Relaxed structures: P6/mmm NdGa2(10-11) on Fm-3m Cu(110)

3 cells of NdGa2(10-11) on 8 of Cu(110), with [01-1-1] along [3-3-2]; the film is strained by +4.0% and −3.3% in the plane and +0.0% along its normal. The learned potential PET-MAD placed the film on the substrate, for up to three pairs of terminations. DFT then relaxed up to 6 Å on each side of the interface, with the rest of the substrate held and the rest of the film rigid, and the same atoms of each slab alone.

The interface (80 Cu, 30 Ga and 15 Nd atoms), relaxed in r2SCAN+rVV10:
125
Lattice="-7.5718 -3.5694 0 5.0479 -7.1388 0 0 0 38.4" pbc="T T F"
Cu -3.782 -8.925 6.739
Cu -1.258 -8.925 6.739
Cu -6.306 -5.356 6.739
Cu -3.782 -5.356 6.739
Cu -1.258 -5.356 6.739
Cu 1.266 -5.356 6.739
Cu -3.782 -1.787 6.739
Cu -1.258 -1.787 6.739
Cu -5.044 -7.141 7.875
Cu -2.52 -7.141 7.875
Cu 0.004 -7.141 7.875
Cu 2.528 -7.141 7.875
Cu -7.568 -3.571 7.875
Cu -5.044 -3.571 7.875
Cu -2.52 -3.571 7.875
Cu 0.004 -3.571 7.875
Cu -3.781 -8.923 9.172
Cu -1.257 -8.923 9.172
Cu -6.305 -5.354 9.172
Cu -3.781 -5.354 9.172
Cu -1.257 -5.354 9.172
Cu 1.267 -5.354 9.172
Cu -3.781 -1.785 9.172
Cu -1.257 -1.785 9.172
Cu -5.046 -7.139 10.407
Cu -2.523 -7.139 10.407
Cu 0.001 -7.139 10.407
Cu 2.525 -7.139 10.407
Cu -7.57 -3.57 10.407
Cu -5.046 -3.57 10.407
Cu -2.523 -3.57 10.407
Cu 0.001 -3.57 10.407
Cu -1.262 -8.924 11.645
Cu -3.786 -5.354 11.645
Cu -1.262 -5.354 11.645
Cu 1.262 -5.354 11.645
Cu 3.786 -5.354 11.645
Cu -3.786 -1.785 11.645
Cu -1.262 -1.785 11.645
Cu 1.262 -1.785 11.645
Cu -0.008 -7.157 12.899
Cu -5.042 -7.136 12.89
Cu -2.533 -7.149 12.929
Cu 2.52 -7.139 12.921
Cu -5.041 -3.557 12.929
Cu -2.519 -3.559 12.915
Cu -0.002 -3.556 12.894
Cu 0.001 -0.001 12.913
Cu -1.268 -5.355 14.15
Cu 1.251 -5.361 14.125
Cu -1.272 -8.946 14.189
Cu 1.266 -8.919 14.203
Cu 3.787 -5.38 14.194
Cu -6.298 -5.335 14.154
Cu -3.777 -5.338 14.174
Cu -1.269 -1.756 14.163
Cu -5.027 -7.15 15.334
Cu -0.022 -7.171 15.367
Cu -7.555 -3.568 15.438
Cu -2.545 -3.539 15.422
Cu -0.026 -3.537 15.359
Cu -2.521 -7.16 15.455
Cu 2.51 -7.139 15.483
Cu -5.032 -3.551 15.483
Cu -6.29 -5.367 16.64
Cu -1.314 -5.324 16.623
Cu 1.246 -5.342 16.552
Cu -3.807 -5.417 16.726
Cu -1.319 -1.732 16.721
Cu -3.725 -8.956 16.76
Cu -1.231 -8.918 16.794
Cu 1.254 -8.883 16.863
Cu 0.01 -6.955 17.742
Cu 2.419 -3.676 17.725
Cu -0.046 -3.487 17.793
Cu -2.541 -3.607 17.876
Cu 0.08 -0.149 17.922
Cu -2.495 -7.126 18.041
Cu -5.066 -3.658 17.997
Cu 2.511 -6.97 18.143
Ga 0.808 -5.03 19.316
Ga -2.937 -9.153 19.494
Ga -1.705 -5.256 19.712
Ga -3.639 -3.454 19.969
Nd -1.116 -1.9 20.057
Nd -0.167 -7.974 20.216
Nd -4.483 -6.539 20.211
Ga -6.14 -3.746 20.348
Ga 2.505 -6.18 20.603
Ga -2.101 -6.336 22.314
Ga 1.184 -1.69 22.348
Ga 2.083 -7.67 22.474
Nd -2.849 -9.502 22.81
Nd 0.507 -4.775 22.774
Nd -3.763 -3.565 22.921
Ga -0.261 -7.786 23.31
Ga -4.423 -6.631 23.274
Ga -1.069 -1.904 23.279
Ga -0.585 -9.338 25.153
Ga 2.781 -4.579 25.153
Ga -1.426 -3.389 25.153
Nd 2.059 -7.626 25.611
Nd -2.147 -6.436 25.611
Nd -6.354 -5.247 25.611
Ga -2.869 -9.485 26.07
Ga 0.497 -4.725 26.07
Ga -3.71 -3.536 26.07
Ga 4.319 -7.428 28.015
Ga 0.113 -6.238 28.015
Ga -4.094 -5.049 28.015
Nd -0.572 -9.285 28.362
Nd 2.793 -4.526 28.362
Nd -1.414 -3.337 28.362
Ga 2.051 -7.501 29.096
Ga -2.156 -6.311 29.096
Ga -6.363 -5.121 29.096
Ga -2.555 -8.172 30.749
Ga 0.81 -3.413 30.749
Ga -3.396 -2.223 30.749
Nd 0.052 -6.376 31.354
Nd -4.154 -5.186 31.354
Nd -0.789 -0.427 31.354
Ga -0.687 -9.722 31.566
Ga 2.678 -4.963 31.566
Ga -1.529 -3.773 31.566

The strained slab of P6/mmm NdGa2(10-11) alone (30 Ga and 15 Nd atoms), relaxed in r2SCAN+rVV10:
45
Lattice="-7.5718 -3.5694 0 5.0479 -7.1388 0 0 0 25.6" pbc="T T F"
Ga -2.81 -9.14 6.958
Ga 0.555 -4.381 6.958
Ga -3.652 -3.191 6.958
Nd -0.2 -7.718 7.244
Nd -4.407 -6.529 7.244
Nd -1.042 -1.769 7.244
Ga 2.409 -5.983 7.69
Ga -1.797 -4.793 7.69
Ga -6.004 -3.603 7.69
Ga 2.047 -7.633 9.52
Ga -2.16 -6.444 9.52
Ga -6.366 -5.254 9.52
Nd -2.893 -9.509 10.072
Nd 0.472 -4.75 10.072
Nd -3.734 -3.56 10.072
Ga -0.239 -7.746 10.502
Ga -4.445 -6.556 10.502
Ga -1.08 -1.797 10.502
Ga -0.602 -9.302 12.341
Ga 2.763 -4.543 12.341
Ga -1.443 -3.353 12.341
Nd 2.042 -7.59 12.799
Nd -2.165 -6.4 12.799
Nd -6.371 -5.21 12.799
Ga -2.886 -9.448 13.257
Ga 0.48 -4.689 13.257
Ga -3.727 -3.5 13.257
Ga 4.302 -7.392 15.203
Ga 0.095 -6.202 15.203
Ga -4.111 -5.012 15.203
Nd -0.589 -9.249 15.55
Nd 2.776 -4.49 15.55
Nd -1.431 -3.3 15.55
Ga 2.033 -7.465 16.284
Ga -2.173 -6.275 16.284
Ga -6.38 -5.085 16.284
Ga -2.572 -8.136 17.937
Ga 0.793 -3.377 17.937
Ga -3.414 -2.187 17.937
Nd 0.035 -6.34 18.541
Nd -4.171 -5.15 18.541
Nd -0.806 -0.391 18.541
Ga -0.705 -9.686 18.754
Ga 2.661 -4.927 18.754
Ga -1.546 -3.737 18.754
